Relaxed structures from a DFT study of Ti on Si's site at the Si core of the basal 90° Shockley partial in SiC (P63mc)

They can include metastable forms and reference structures, such as a clean host or a free molecule. Learned potentials proposed many of the starting structures, and made any amorphous part.

The defect in the dipole's cell (C448Si447Ti, charge +1, net moment 1 μB), relaxed in r2SCAN:
896
Lattice="19.5527 -20.1928 -1.5565 17.7566 20.1928 1.5522 0 0 12.3107" pbc="T T T"
Si 8.974 -2.386 -0.185
C 8.888 -5.504 -0.063
C 17.584 -17.963 -0.013
Si 19.377 -17.339 -0.008
C 19.457 -15.448 -0.01
Si 15.946 -14.788 -0.011
Si 21.247 -14.823 -0.011
C 15.972 -12.901 -0.011
C 21.284 -12.921 -0.013
Si 14.207 -12.272 -0.011
Si 19.513 -12.287 -0.012
Si 24.853 -12.31 -0.02
C 14.203 -10.401 -0.012
C 19.519 -10.396 -0.011
C 24.864 -10.398 -0.014
Si 12.428 -9.789 -0.014
Si 17.74 -9.765 -0.011
Si 23.08 -9.76 -0.012
Si 28.432 -9.76 -0.015
C 12.409 -7.916 -0.019
C 17.716 -7.873 -0.01
C 23.068 -7.851 -0.01
C 28.44 -7.825 -0.009
Si 8.882 -7.353 -0.035
Si 14.168 -7.282 -0.012
Si 19.484 -7.243 -0.01
Si 24.848 -7.208 -0.01
Si 30.236 -7.208 -0.018
C 14.126 -5.405 -0.009
C 19.428 -5.353 -0.008
C 24.809 -5.301 -0.006
C 30.264 -5.289 -0.025
Si 10.643 -4.887 -0.019
Si 5.409 -4.813 -0.021
Si 15.869 -4.748 -0.006
Si 21.191 -4.711 -0.01
Si 32.089 -4.688 -0.015
Si 26.589 -4.632 0.006
C 10.652 -3.056 -0.009
C 5.492 -2.926 -0.019
C 15.77 -2.857 0.001
C 21.075 -2.814 -0.013
C 32.193 -2.781 -0.029
C 26.46 -2.73 -0.006
Si 13.985 -2.254 0.003
Si 3.793 -2.238 0.011
Si 19.256 -2.2 -0.006
Si 24.608 -2.139 -0.009
Si 30.414 -2.109 -0.033
C 13.784 -0.366 0.028
C 19.054 -0.314 -0.002
C 36.012 -0.302 -0.006
C 4.056 -0.345 0.071
Si 5.935 0.244 0.123
Si 11.99 0.229 0.071
Si 27.197 0.53 0.369
Si 9.406 0.205 1.202
C 8.072 -3.028 1.363
Si 25.076 0.519 1.415
C 8.968 2.096 1.413
C 20.235 -17.979 1.534
C 22.122 -15.465 1.529
C 16.81 -15.429 1.528
Si 23.922 -14.851 1.522
Si 18.589 -14.805 1.528
C 13.326 -12.88 1.528
C 18.624 -12.911 1.527
C 23.954 -12.939 1.521
Si 16.858 -12.278 1.527
Si 22.178 -12.297 1.525
C 11.548 -10.41 1.526
C 16.858 -10.397 1.527
C 22.188 -10.397 1.527
C 27.539 -10.407 1.522
Si 9.772 -9.806 1.523
Si 15.083 -9.775 1.527
Si 20.405 -9.764 1.528
Si 25.76 -9.755 1.525
C 9.763 -7.943 1.511
C 15.06 -7.893 1.526
C 20.385 -7.864 1.53
C 25.76 -7.828 1.529
Si 11.527 -7.324 1.526
Si 16.82 -7.257 1.529
Si 22.159 -7.231 1.529
Si 27.547 -7.179 1.533
C 6.256 -5.457 1.516
C 11.507 -5.464 1.529
C 16.767 -5.372 1.532
C 22.107 -5.336 1.531
C 27.551 -5.231 1.544
Si 8.029 -4.877 1.457
Si 13.238 -4.786 1.53
Si 18.52 -4.728 1.532
Si 23.877 -4.686 1.532
Si 29.408 -4.651 1.532
C 2.891 -2.871 1.541
C 13.165 -2.896 1.542
C 18.406 -2.834 1.535
C 23.757 -2.789 1.533
C 29.589 -2.772 1.528
Si 6.373 -2.358 1.526
Si 11.394 -2.31 1.526
Si 16.605 -2.217 1.542
Si 21.924 -2.182 1.532
Si 33.132 -2.174 1.527
C 21.693 -0.297 1.53
C 33.367 -0.278 1.505
Si 19.89 0.328 1.54
Si 35.172 0.34 1.527
Si 29.971 0.43 1.526
C 19.726 2.219 1.542
Si 5.185 2.797 1.544
Si 10.753 2.758 1.515
Si 16.153 2.822 1.546
Si 21.467 2.865 1.541
Si 31.876 2.91 1.544
C 5.25 4.698 1.535
C 10.688 4.661 1.531
C 16.068 4.712 1.543
C 21.397 4.748 1.545
C 31.929 4.789 1.543
Si 7.058 5.308 1.508
Si 12.47 5.316 1.539
Si 17.837 5.355 1.543
Si 28.427 5.461 1.548
C 7.078 7.231 1.527
C 12.444 7.228 1.54
C 17.799 7.25 1.543
C 23.119 7.28 1.547
C 28.426 7.322 1.543
Si 10.655 7.855 1.537
Si 16.013 7.87 1.543
Si 21.341 7.887 1.544
Si 26.651 7.917 1.548
C 10.657 9.775 1.541
C 16.007 9.765 1.544
C 21.329 9.764 1.542
C 26.643 9.776 1.538
Si 14.23 10.402 1.543
Si 19.558 10.396 1.543
Si 24.867 10.383 1.54
C 24.865 12.25 1.535
C 14.252 12.31 1.546
C 19.572 12.286 1.544
Si 16.042 12.929 1.546
Si 21.348 12.898 1.542
C 16.098 14.825 1.548
C 21.39 14.78 1.543
Si 17.895 15.449 1.549
Ti 27.645 -2.149 1.598
C 11.155 -0.421 1.592
C 1.347 -0.316 1.551
C 16.391 -0.331 1.559
Si 3.156 0.303 1.568
Si 14.568 0.285 1.583
C 3.355 2.195 1.551
C 14.382 2.178 1.55
C 30.107 2.31 1.557
C 24.919 2.372 1.552
Si 26.667 2.99 1.602
C 26.667 4.842 1.572
Si 23.146 5.403 1.551
C 18.009 17.347 1.555
Si 16.264 17.994 1.551
C 28.233 -0.188 1.728
C 6.746 -0.522 1.758
C 8.277 -0.527 2.471
Si 8.808 -2.357 2.905
Si 8.881 -7.34 3.045
C 8.877 -5.48 3.02
Si 10.616 -4.831 3.049
C 24.402 -0.248 3.006
C 30.831 -0.24 3.022
Si 7.943 2.72 2.972
C 7.955 4.643 3.026
C 17.58 -17.962 3.067
Si 19.373 -17.339 3.07
C 19.455 -15.447 3.068
Si 15.954 -14.778 3.067
Si 21.244 -14.822 3.066
C 15.977 -12.896 3.067
C 21.282 -12.921 3.065
Si 14.209 -12.274 3.068
Si 19.512 -12.287 3.067
Si 24.855 -12.312 3.058
C 14.205 -10.403 3.067
C 19.518 -10.397 3.067
C 24.866 -10.398 3.063
Si 12.431 -9.793 3.064
Si 17.74 -9.766 3.067
Si 23.081 -9.76 3.066
Si 28.432 -9.759 3.063
C 12.416 -7.926 3.059
C 17.715 -7.875 3.068
C 23.069 -7.85 3.068
C 28.44 -7.825 3.072
Si 14.17 -7.283 3.063
Si 19.483 -7.244 3.069
Si 24.85 -7.208 3.069
Si 30.236 -7.207 3.075
C 14.129 -5.406 3.064
C 19.427 -5.354 3.071
C 24.813 -5.3 3.07
C 30.266 -5.29 3.086
Si 5.41 -4.818 3.065
Si 15.869 -4.746 3.071
Si 21.189 -4.712 3.071
Si 32.095 -4.695 3.076
Si 26.594 -4.634 3.095
C 5.497 -2.94 3.073
C 10.574 -2.937 3.056
C 15.766 -2.853 3.078
C 21.07 -2.818 3.073
C 32.209 -2.797 3.089
Si 3.787 -2.248 3.081
Si 13.976 -2.247 3.086
Si 19.255 -2.202 3.075
Si 24.639 -2.138 3.062
Si 30.446 -2.109 3.071
C 13.698 -0.365 3.14
C 3.974 -0.35 3.11
C 19.048 -0.316 3.075
C 36.006 -0.301 3.077
Si 5.768 0.241 3.146
Si 0.51 0.323 3.094
Si 17.245 0.312 3.087
Si 22.545 0.358 3.051
Si 32.581 0.371 3.058
C 6.07 2.132 3.067
C 11.662 2.121 3.086
C 17.071 2.204 3.083
C 22.356 2.244 3.081
C 32.719 2.262 3.078
C 27.534 2.377 3.149
Si 2.492 2.831 3.093
Si 13.453 2.783 3.09
Si 18.824 2.844 3.079
Si 24.071 2.927 3.099
Si 34.496 2.877 3.078
Si 29.287 3.006 3.091
C 13.377 4.682 3.08
C 18.742 4.73 3.081
C 24.033 4.796 3.099
C 29.303 4.853 3.083
Si 9.759 5.28 3.065
Si 15.157 5.336 3.082
Si 20.5 5.374 3.083
Si 25.783 5.445 3.105
Si 31.074 5.442 3.082
C 9.758 7.21 3.075
C 15.122 7.239 3.082
C 20.464 7.261 3.083
C 25.77 7.309 3.09
Si 7.978 7.863 3.069
Si 13.333 7.861 3.081
Si 18.683 7.878 3.082
Si 23.994 7.904 3.085
Si 29.311 7.922 3.082
C 13.332 9.768 3.083
C 18.673 9.765 3.082
C 23.983 9.768 3.08
Si 11.554 10.419 3.081
Si 16.899 10.399 3.082
Si 22.211 10.39 3.081
C 11.569 12.345 3.084
C 16.919 12.298 3.084
C 22.217 12.269 3.08
Si 18.701 12.918 3.084
Si 23.99 12.868 3.073
Si 13.368 12.952 3.084
C 18.755 14.808 3.086
C 13.414 14.855 3.085
Si 20.541 15.427 3.084
Si 15.227 15.467 3.087
C 15.338 17.367 3.089
Si 18.916 17.979 3.095
C 26.471 -2.73 3.168
Si 11.819 0.22 3.187
Si 27.887 0.57 3.437
Si 8.34 0.214 4.293
C 8.058 -3.007 4.496
Si 29.995 0.544 4.486
C 8.797 2.082 4.503
C 20.233 -17.978 4.608
C 22.121 -15.464 4.604
C 16.806 -15.433 4.606
Si 18.587 -14.808 4.607
Si 23.921 -14.849 4.597
C 13.323 -12.888 4.607
C 18.623 -12.913 4.606
C 23.953 -12.938 4.597
Si 16.857 -12.279 4.607
Si 22.178 -12.296 4.603
C 11.549 -10.41 4.603
C 16.858 -10.397 4.607
C 22.189 -10.396 4.605
C 27.538 -10.408 4.598
Si 9.772 -9.807 4.598
Si 15.083 -9.773 4.605
Si 20.407 -9.763 4.606
Si 25.759 -9.756 4.603
C 9.764 -7.946 4.584
C 15.059 -7.891 4.604
C 20.387 -7.862 4.607
C 25.758 -7.831 4.607
Si 11.526 -7.322 4.589
Si 16.819 -7.256 4.607
Si 22.163 -7.228 4.607
Si 27.542 -7.184 4.614
C 6.257 -5.463 4.597
C 11.505 -5.458 4.582
C 16.766 -5.371 4.609
C 22.114 -5.33 4.61
C 27.532 -5.251 4.627
Si 8.02 -4.868 4.556
Si 13.245 -4.798 4.603
Si 18.519 -4.728 4.61
Si 23.887 -4.675 4.61
Si 29.337 -4.61 4.606
C 2.894 -2.865 4.622
C 13.179 -2.918 4.613
C 18.405 -2.834 4.614
C 23.774 -2.771 4.614
C 29.335 -2.629 4.595
Si 11.413 -2.364 4.626
Si 6.378 -2.299 4.609
Si 16.605 -2.217 4.617
Si 21.93 -2.179 4.611
Si 33.144 -2.175 4.614
C 1.361 -0.317 4.643
C 16.404 -0.331 4.624
C 21.697 -0.295 4.586
C 33.369 -0.28 4.611
Si 14.593 0.287 4.641
Si 19.889 0.329 4.606
Si 35.17 0.341 4.619
Si 25.117 0.39 4.592
C 3.37 2.189 4.635
C 14.398 2.181 4.623
C 19.721 2.219 4.618
C 24.961 2.283 4.63
C 30.144 2.391 4.622
Si 10.683 2.685 4.599
Si 5.205 2.782 4.628
Si 16.16 2.825 4.621
Si 21.462 2.866 4.617
Si 31.9 2.942 4.618
C 10.655 4.62 4.61
C 5.257 4.688 4.615
C 16.073 4.714 4.62
C 21.395 4.749 4.621
C 26.664 4.834 4.648
C 31.942 4.81 4.619
Si 7.065 5.295 4.588
Si 12.452 5.296 4.616
Si 17.84 5.357 4.62
Si 23.141 5.415 4.626
Si 28.427 5.452 4.631
C 7.08 7.223 4.604
C 12.436 7.217 4.618
C 17.8 7.251 4.621
C 23.116 7.287 4.624
C 28.426 7.316 4.623
Si 10.652 7.855 4.614
Si 16.014 7.871 4.62
Si 21.339 7.89 4.622
Si 26.651 7.916 4.626
C 10.657 9.775 4.618
C 16.008 9.766 4.621
C 21.328 9.766 4.62
C 26.643 9.774 4.616
Si 14.23 10.405 4.62
Si 19.557 10.396 4.621
Si 24.868 10.385 4.617
C 14.252 12.313 4.622
C 19.571 12.286 4.622
C 24.866 12.254 4.612
Si 16.042 12.93 4.623
Si 21.347 12.897 4.62
C 16.098 14.826 4.625
C 21.389 14.778 4.621
Si 17.895 15.451 4.626
C 18.009 17.35 4.633
Si 16.261 17.995 4.631
Si 27.364 -2.073 4.677
C 6.595 -0.402 4.688
Si 3.183 0.298 4.668
Si 26.669 2.979 4.671
C 11.024 -0.534 4.836
C 26.896 -0.232 4.781
C 9.482 -0.554 5.513
Si 8.973 -2.386 5.97
C 17.58 -17.964 6.143
Si 19.375 -17.34 6.147
C 19.456 -15.449 6.145
Si 15.942 -14.792 6.144
Si 21.246 -14.823 6.144
C 15.97 -12.904 6.144
C 21.283 -12.921 6.143
Si 14.206 -12.272 6.144
Si 19.512 -12.288 6.144
Si 24.853 -12.311 6.135
C 14.203 -10.401 6.143
C 19.519 -10.396 6.144
C 24.864 -10.399 6.141
Si 12.428 -9.789 6.142
Si 17.74 -9.765 6.145
Si 23.082 -9.758 6.143
Si 28.433 -9.763 6.139
C 12.409 -7.916 6.136
C 17.716 -7.874 6.145
C 23.072 -7.846 6.146
C 28.442 -7.833 6.146
Si 8.882 -7.353 6.12
Si 14.168 -7.282 6.143
Si 19.484 -7.243 6.146
Si 24.854 -7.202 6.146
Si 30.234 -7.208 6.138
C 8.888 -5.505 6.092
C 14.126 -5.406 6.147
C 19.428 -5.353 6.148
C 30.26 -5.287 6.133
Si 10.642 -4.887 6.136
Si 5.41 -4.813 6.134
Si 15.869 -4.748 6.149
Si 21.191 -4.71 6.148
Si 32.083 -4.692 6.143
C 10.652 -3.056 6.146
C 5.492 -2.926 6.136
C 21.071 -2.814 6.149
C 32.165 -2.783 6.138
Si 30.377 -2.114 6.124
C 24.256 -0.262 6.107
C 30.649 -0.22 6.082
Si 22.492 0.355 6.134
Si 32.51 0.375 6.127
C 11.689 2.122 6.142
Si 7.954 2.723 6.09
C 7.959 4.646 6.125
Si 9.76 5.283 6.144
Si 7.978 7.863 6.146
C 24.824 -5.286 6.151
Si 26.615 -4.625 6.185
C 15.769 -2.857 6.156
Si 13.984 -2.254 6.158
Si 3.793 -2.238 6.166
Si 19.254 -2.2 6.152
Si 24.636 -2.128 6.168
C 13.784 -0.366 6.183
C 4.057 -0.346 6.227
C 19.054 -0.314 6.154
C 36.012 -0.303 6.154
Si 11.99 0.229 6.226
Si 0.504 0.324 6.17
Si 17.238 0.311 6.167
C 6.101 2.141 6.184
C 17.068 2.204 6.163
C 22.35 2.245 6.154
C 32.702 2.258 6.156
C 27.518 2.356 6.223
Si 2.489 2.834 6.168
Si 13.465 2.795 6.153
Si 18.824 2.841 6.16
Si 24.067 2.934 6.152
Si 34.488 2.872 6.158
Si 29.274 2.955 6.175
C 13.382 4.689 6.156
C 18.742 4.728 6.16
C 24.031 4.799 6.16
C 29.295 4.822 6.168
Si 15.16 5.339 6.157
Si 20.5 5.373 6.161
Si 25.783 5.445 6.179
Si 31.066 5.43 6.16
C 9.759 7.212 6.152
C 15.124 7.24 6.158
C 20.464 7.261 6.161
C 25.77 7.309 6.167
Si 13.334 7.86 6.156
Si 18.683 7.878 6.16
Si 23.993 7.903 6.163
Si 29.311 7.923 6.16
C 13.334 9.766 6.158
C 18.672 9.765 6.16
C 23.983 9.768 6.157
Si 11.556 10.413 6.158
Si 16.899 10.399 6.16
Si 22.211 10.39 6.158
C 11.575 12.333 6.163
C 16.919 12.298 6.162
C 22.217 12.269 6.158
Si 13.371 12.947 6.164
Si 18.701 12.918 6.162
Si 23.991 12.865 6.153
C 13.421 14.848 6.168
C 18.755 14.809 6.164
Si 20.541 15.43 6.163
Si 15.23 15.465 6.167
C 15.346 17.365 6.173
Si 18.918 17.98 6.176
C 26.562 -2.686 6.253
Si 5.935 0.243 6.278
Si 27.189 0.545 6.502
Si 9.406 0.205 7.357
C 8.072 -3.028 7.518
Si 8.029 -4.877 7.612
Si 25.065 0.534 7.579
C 8.968 2.096 7.568
C 20.234 -17.979 7.688
C 22.121 -15.466 7.684
C 16.807 -15.431 7.683
Si 23.922 -14.851 7.677
Si 18.587 -14.806 7.683
C 13.326 -12.882 7.683
C 18.623 -12.912 7.682
C 23.954 -12.939 7.676
Si 16.857 -12.28 7.682
Si 22.179 -12.296 7.681
C 11.548 -10.41 7.682
C 16.858 -10.398 7.682
C 22.189 -10.395 7.682
C 27.539 -10.409 7.677
Si 9.772 -9.807 7.679
Si 15.083 -9.775 7.682
Si 20.406 -9.763 7.683
Si 25.759 -9.757 7.68
C 9.763 -7.943 7.667
C 15.059 -7.893 7.681
C 20.387 -7.863 7.685
C 25.76 -7.833 7.684
Si 11.527 -7.324 7.681
Si 16.82 -7.257 7.684
Si 22.162 -7.228 7.685
Si 27.547 -7.193 7.689
C 6.257 -5.457 7.671
C 11.506 -5.464 7.684
C 16.766 -5.372 7.687
C 22.112 -5.332 7.686
C 27.554 -5.271 7.7
Si 13.238 -4.786 7.685
Si 18.518 -4.728 7.687
Si 23.884 -4.681 7.688
Si 29.382 -4.661 7.686
C 2.892 -2.871 7.697
C 13.165 -2.896 7.697
C 18.402 -2.834 7.69
C 23.768 -2.784 7.689
C 29.452 -2.759 7.686
Si 6.374 -2.358 7.681
Si 11.394 -2.31 7.681
Si 16.602 -2.217 7.697
Si 21.928 -2.18 7.688
Si 33.118 -2.177 7.683
C 11.155 -0.42 7.748
C 1.348 -0.317 7.707
C 16.39 -0.331 7.714
C 21.696 -0.295 7.686
C 33.354 -0.281 7.663
Si 3.156 0.303 7.723
Si 14.568 0.285 7.739
Si 19.89 0.328 7.696
Si 35.167 0.339 7.684
Si 29.933 0.404 7.669
C 3.356 2.194 7.706
C 14.382 2.178 7.706
C 19.726 2.22 7.698
C 30.087 2.29 7.711
C 24.918 2.379 7.708
Si 5.185 2.797 7.7
Si 10.753 2.758 7.67
Si 16.153 2.822 7.701
Si 21.468 2.867 7.696
Si 31.864 2.9 7.698
C 5.25 4.698 7.691
C 10.688 4.661 7.686
C 16.068 4.713 7.698
C 21.397 4.748 7.701
C 26.667 4.845 7.728
C 31.922 4.781 7.698
Si 7.058 5.308 7.663
Si 12.47 5.316 7.695
Si 17.837 5.356 7.698
Si 23.146 5.404 7.706
Si 28.428 5.461 7.703
C 7.078 7.231 7.681
C 12.444 7.227 7.696
C 17.799 7.25 7.698
C 23.12 7.281 7.702
C 28.426 7.322 7.698
Si 10.655 7.854 7.693
Si 16.013 7.87 7.698
Si 21.341 7.887 7.7
Si 26.651 7.917 7.703
C 10.658 9.773 7.697
C 16.007 9.765 7.699
C 21.329 9.764 7.698
C 26.643 9.776 7.694
Si 14.23 10.402 7.699
Si 19.558 10.396 7.699
Si 24.867 10.383 7.695
C 24.865 12.249 7.69
C 14.252 12.309 7.702
C 19.573 12.286 7.7
Si 16.042 12.929 7.702
Si 21.348 12.898 7.697
C 16.098 14.824 7.705
C 21.39 14.78 7.698
Si 17.895 15.449 7.705
C 18.009 17.346 7.712
Si 16.263 17.994 7.71
Si 27.654 -2.105 7.753
Si 26.667 2.997 7.754
C 6.746 -0.522 7.913
C 28.156 -0.243 7.867
C 8.278 -0.527 8.627
Si 8.808 -2.357 9.061
Si 7.943 2.72 9.127
C 17.579 -17.962 9.22
Si 19.373 -17.339 9.224
C 19.454 -15.447 9.222
Si 15.953 -14.779 9.223
Si 21.244 -14.822 9.221
C 15.976 -12.897 9.223
C 21.282 -12.921 9.219
Si 14.209 -12.274 9.223
Si 19.512 -12.287 9.221
Si 24.855 -12.313 9.213
C 14.205 -10.404 9.222
C 19.518 -10.396 9.222
C 24.865 -10.4 9.219
Si 12.431 -9.793 9.22
Si 17.74 -9.766 9.222
Si 23.082 -9.759 9.221
Si 28.433 -9.763 9.219
C 12.415 -7.926 9.215
C 17.715 -7.875 9.223
C 23.072 -7.847 9.223
C 28.441 -7.833 9.228
Si 8.881 -7.34 9.201
Si 14.17 -7.283 9.218
Si 19.483 -7.244 9.223
Si 24.854 -7.204 9.223
Si 30.234 -7.209 9.23
C 8.877 -5.48 9.175
C 14.129 -5.407 9.22
C 19.427 -5.354 9.225
C 24.826 -5.29 9.223
C 30.261 -5.288 9.239
Si 5.41 -4.818 9.22
Si 10.616 -4.831 9.205
Si 15.868 -4.746 9.226
Si 21.189 -4.712 9.224
Si 32.088 -4.699 9.229
Si 26.617 -4.628 9.226
C 5.498 -2.941 9.228
C 10.574 -2.937 9.212
C 15.765 -2.853 9.234
C 21.066 -2.818 9.222
C 32.181 -2.798 9.233
C 26.568 -2.691 9.216
Si 3.788 -2.248 9.236
Si 13.975 -2.247 9.241
Si 19.252 -2.201 9.228
Si 24.671 -2.131 9.198
Si 30.406 -2.123 9.226
C 19.047 -0.316 9.229
C 30.796 -0.25 9.174
C 36.005 -0.302 9.23
C 24.41 -0.243 9.161
Si 0.51 0.322 9.249
Si 17.244 0.312 9.242
Si 22.545 0.36 9.208
Si 32.565 0.371 9.211
C 6.07 2.131 9.223
C 11.662 2.121 9.242
C 17.071 2.204 9.238
C 22.357 2.245 9.237
C 32.71 2.259 9.233
Si 2.492 2.831 9.248
Si 13.453 2.783 9.245
Si 18.824 2.844 9.235
Si 34.491 2.875 9.233
Si 29.283 3.002 9.245
C 7.955 4.643 9.181
C 13.377 4.682 9.236
C 18.742 4.73 9.236
C 29.301 4.849 9.238
Si 9.76 5.279 9.22
Si 15.157 5.336 9.238
Si 20.5 5.374 9.238
Si 31.073 5.439 9.237
C 9.758 7.209 9.23
C 15.123 7.239 9.237
C 20.464 7.261 9.238
C 25.771 7.309 9.246
Si 7.978 7.862 9.224
Si 13.333 7.86 9.237
Si 18.683 7.878 9.237
Si 23.994 7.904 9.241
Si 29.311 7.921 9.238
C 13.332 9.768 9.238
C 18.673 9.764 9.237
C 23.983 9.768 9.235
Si 11.553 10.418 9.236
Si 16.899 10.399 9.238
Si 22.211 10.39 9.236
C 11.569 12.344 9.24
C 16.92 12.297 9.24
C 22.217 12.269 9.235
Si 13.368 12.95 9.239
Si 18.701 12.917 9.239
Si 23.99 12.868 9.229
C 18.756 14.807 9.242
C 13.412 14.853 9.24
Si 20.542 15.427 9.24
Si 15.225 15.466 9.242
C 15.329 17.367 9.244
C 13.698 -0.365 9.296
C 3.974 -0.35 9.266
Si 5.768 0.241 9.302
Si 11.819 0.22 9.343
C 27.53 2.373 9.302
Si 24.071 2.931 9.259
C 24.033 4.798 9.255
Si 25.783 5.446 9.262
Si 18.917 17.979 9.25
Si 27.864 0.569 9.581
Si 8.34 0.214 10.449
C 9.764 -7.946 10.739
Si 11.526 -7.322 10.745
C 11.505 -5.458 10.737
Si 8.02 -4.868 10.711
C 8.058 -3.007 10.651
C 23.775 -2.772 10.74
C 21.694 -0.296 10.738
Si 29.994 0.544 10.652
C 8.797 2.082 10.658
Si 7.065 5.295 10.743
C 20.233 -17.977 10.762
Si 22.042 -17.358 10.766
C 22.121 -15.464 10.759
C 16.808 -15.432 10.761
Si 18.588 -14.807 10.762
Si 23.921 -14.849 10.752
C 13.323 -12.887 10.762
C 18.623 -12.912 10.761
C 23.954 -12.938 10.752
Si 16.858 -12.278 10.762
Si 22.178 -12.296 10.757
C 11.549 -10.41 10.758
C 16.858 -10.397 10.762
C 22.189 -10.396 10.759
C 27.538 -10.408 10.755
Si 9.772 -9.807 10.754
Si 15.083 -9.773 10.76
Si 20.406 -9.763 10.761
Si 25.759 -9.756 10.758
C 15.059 -7.891 10.759
C 20.387 -7.862 10.762
C 25.757 -7.832 10.762
Si 16.819 -7.256 10.762
Si 22.163 -7.228 10.762
Si 27.542 -7.185 10.765
C 6.257 -5.463 10.752
C 16.766 -5.371 10.764
C 22.114 -5.33 10.762
C 27.531 -5.251 10.774
Si 13.245 -4.798 10.759
Si 18.519 -4.728 10.765
Si 23.887 -4.677 10.758
Si 29.337 -4.612 10.766
C 2.894 -2.866 10.776
C 13.179 -2.918 10.769
C 18.405 -2.835 10.768
C 29.337 -2.633 10.768
Si 11.413 -2.364 10.782
Si 6.378 -2.299 10.764
Si 16.605 -2.218 10.772
Si 21.93 -2.18 10.752
Si 33.144 -2.175 10.758
Si 27.364 -2.081 10.812
C 6.595 -0.403 10.843
C 1.362 -0.317 10.797
C 16.404 -0.331 10.779
C 33.364 -0.28 10.758
Si 3.183 0.298 10.823
Si 14.593 0.287 10.796
Si 19.888 0.328 10.759
Si 35.168 0.341 10.77
Si 25.116 0.391 10.754
C 3.37 2.189 10.79
C 14.398 2.181 10.779
C 19.721 2.219 10.773
C 24.961 2.283 10.788
C 30.14 2.388 10.778
Si 10.683 2.685 10.754
Si 5.205 2.782 10.783
Si 16.16 2.825 10.777
Si 21.461 2.866 10.774
Si 31.899 2.942 10.775
Si 26.67 2.974 10.831
C 10.655 4.62 10.766
C 5.257 4.688 10.771
C 16.073 4.714 10.775
C 21.395 4.749 10.777
C 26.665 4.83 10.804
C 31.941 4.809 10.775
Si 12.453 5.296 10.772
Si 17.84 5.357 10.776
Si 23.14 5.415 10.783
Si 28.427 5.451 10.787
C 7.08 7.223 10.76
C 12.436 7.216 10.773
C 17.8 7.251 10.776
C 23.116 7.287 10.78
C 28.426 7.315 10.778
Si 10.653 7.854 10.77
Si 16.014 7.87 10.775
Si 21.339 7.89 10.777
Si 26.651 7.915 10.782
C 10.658 9.773 10.773
C 16.008 9.765 10.776
C 21.328 9.766 10.775
C 26.643 9.773 10.771
Si 14.23 10.404 10.776
Si 19.557 10.396 10.776
Si 24.868 10.385 10.772
C 14.252 12.312 10.777
C 19.572 12.286 10.777
C 24.866 12.254 10.767
Si 16.042 12.929 10.778
Si 21.347 12.897 10.775
C 16.098 14.825 10.779
C 21.39 14.778 10.777
Si 17.895 15.45 10.781
C 18.009 17.349 10.786
Si 16.261 17.994 10.783
C 26.903 -0.235 10.934
C 11.024 -0.534 10.992
C 9.482 -0.554 11.669
C 30.664 -0.212 12.239
Si 7.954 2.723 12.246
C 24.247 -0.268 12.258
Si 0.504 0.324 12.323
Si 17.238 0.311 12.322
Si 22.49 0.351 12.287
Si 32.52 0.379 12.282
C 6.101 2.141 12.339
C 11.689 2.122 12.297
C 17.068 2.204 12.318
C 22.349 2.243 12.309
C 32.707 2.262 12.31
Si 13.465 2.795 12.309
Si 18.823 2.841 12.315
Si 24.067 2.931 12.311
Si 34.492 2.873 12.313
Si 29.276 2.956 12.335
C 7.959 4.646 12.281
C 13.382 4.689 12.311
C 18.741 4.728 12.315
C 24.031 4.798 12.316
C 29.295 4.822 12.324
Si 9.76 5.283 12.3
Si 15.16 5.339 12.312
Si 20.5 5.373 12.316
Si 25.783 5.443 12.336
Si 31.067 5.431 12.316
C 9.759 7.212 12.307
C 15.124 7.24 12.313
C 20.464 7.26 12.316
C 25.77 7.307 12.322
Si 7.978 7.863 12.302
Si 13.334 7.859 12.311
Si 18.683 7.878 12.315
Si 23.994 7.903 12.318
Si 29.311 7.922 12.315
C 13.334 9.766 12.313
C 18.672 9.765 12.315
C 23.984 9.768 12.312
Si 11.556 10.413 12.313
Si 16.899 10.399 12.315
Si 22.211 10.39 12.314
C 11.575 12.333 12.317
C 16.919 12.298 12.317
C 22.217 12.268 12.313
Si 13.371 12.947 12.318
Si 18.701 12.918 12.317
Si 23.991 12.865 12.308
C 13.42 14.848 12.32
C 18.755 14.809 12.319
Si 20.541 15.43 12.318
Si 15.23 15.465 12.319
C 15.345 17.365 12.32
Si 18.918 17.98 12.329
C 27.521 2.35 12.381
